Relaxed surfaces of V2C (P-3m1)

Miller indices refer to the conventional cell with roughly a = 2.9 Å, c = 4.5 Å. A slab's termination, or an adsorbate's site, needn't be the most stable one. Unless it was free, the lattice is the bulk crystal's, which may come from another functional.

A (01-11) slab with O added as an adsorbate (C8OV16), relaxed in RPBE with the first 12 atoms held:
25
Lattice="1.4533 5.2023 0 -5.813 0 0 0 0 21.5257" pbc="T T F"
C -4.36 5.165 6.074
C -1.453 5.165 6.074
V -2.907 3.799 6.206
V 0 3.799 6.206
V -4.36 1.32 6.429
V -1.453 1.32 6.429
V -4.36 4.998 8.252
V -1.453 4.998 8.252
C -4.36 1.207 8.419
C -1.453 1.207 8.419
V -2.907 2.624 8.589
V 0 2.624 8.589
V -4.368 1.029 10.442
V -1.447 1.039 10.439
C -2.901 2.456 10.588
C -0.004 2.461 10.606
V -4.36 3.863 10.761
V -1.448 3.88 10.776
V -2.875 2.327 12.538
V -0.02 2.31 12.627
C -4.346 3.601 12.83
V 0.068 5.034 12.918
V -2.942 5.055 12.924
C -1.446 3.688 12.951
O 0.002 0.868 13.826

A (01-11) slab with O added as an adsorbate (C8OV16), relaxed in RPBE with the first 12 atoms held:
25
Lattice="1.4533 5.2023 0 -5.813 0 0 0 0 21.5257" pbc="T T F"
C -4.36 5.165 6.074
C -1.453 5.165 6.074
V -2.907 3.799 6.206
V 0 3.799 6.206
V -4.36 1.32 6.429
V -1.453 1.32 6.429
V -4.36 4.998 8.252
V -1.453 4.998 8.252
C -4.36 1.207 8.419
C -1.453 1.207 8.419
V -2.907 2.624 8.589
V 0 2.624 8.589
V -1.449 1.039 10.438
V -4.363 1.05 10.434
C -2.905 2.448 10.623
C -0.003 2.454 10.625
V -1.454 3.868 10.744
V -4.359 3.855 10.757
V -0.049 2.368 12.641
V -2.86 2.368 12.65
V -2.948 5.073 12.721
C -1.45 3.857 12.837
C -4.36 3.676 12.932
V 0.053 5.102 12.878
O -1.56 1.447 13.794
